Relaxed surfaces of LaNi4 (R-3m)

Miller indices refer to the conventional cell with roughly a = 4.9 Å, c = 73.1 Å. A slab's termination, or an adsorbate's site, needn't be the most stable one. Unless it was free, the lattice is the bulk crystal's, which may come from another functional.

A (0001) slab with LaNi2 beyond the crystal's formula (La12Ni46, net moment 12.6 μB), relaxed in r2SCAN:
58
Lattice="4.9424 0 0 -2.4712 4.2802 0 0 0 55.521" pbc="T T F"
La 0 0 8.135
Ni 2.471 0 9.62
Ni -1.236 2.14 9.62
Ni 1.236 2.14 9.62
Ni 2.471 1.427 11.58
Ni 0 2.853 11.58
La 0 0 11.745
Ni 2.471 0 13.586
Ni -1.236 2.14 13.586
Ni 1.236 2.14 13.586
La 0 0 15.595
Ni 2.471 1.427 15.562
Ni 0 2.853 15.562
Ni 2.471 0 17.543
Ni -1.236 2.14 17.543
Ni 1.236 2.14 17.543
La 0 0 19.487
Ni 2.471 1.427 19.528
Ni 0 2.853 19.529
Ni 2.471 0.001 21.502
Ni 1.236 2.14 21.502
Ni 3.706 2.14 21.502
La 0 0 23.33
Ni 2.471 1.427 23.51
Ni 0 2.853 23.504
Ni -1.232 2.142 25.474
Ni 1.232 2.142 25.474
Ni 0 4.276 25.474
La 0 0 26.912
La 0 2.853 28.609
Ni 1.232 0.711 30.047
Ni 3.71 0.711 30.047
Ni 2.471 2.857 30.047
Ni 0 0 32.017
Ni 2.471 1.427 32.011
La 0 2.853 32.191
Ni 1.236 0.714 34.019
Ni 3.706 0.714 34.019
Ni 2.471 2.853 34.019
Ni 0 0 35.992
Ni 2.471 1.427 35.993
La 0 2.853 36.034
Ni 1.236 0.713 37.978
Ni 3.707 0.713 37.978
Ni 2.471 2.854 37.978
La 0 2.853 39.925
Ni 0 0 39.959
Ni 2.471 1.427 39.959
Ni 1.236 0.713 41.935
Ni 3.707 0.713 41.935
Ni 2.471 2.853 41.935
La 0 2.853 43.776
Ni 0 0 43.941
Ni 2.471 1.427 43.941
Ni 1.236 0.713 45.901
Ni 3.707 0.713 45.901
Ni 2.471 2.854 45.901
La 0 2.853 47.386
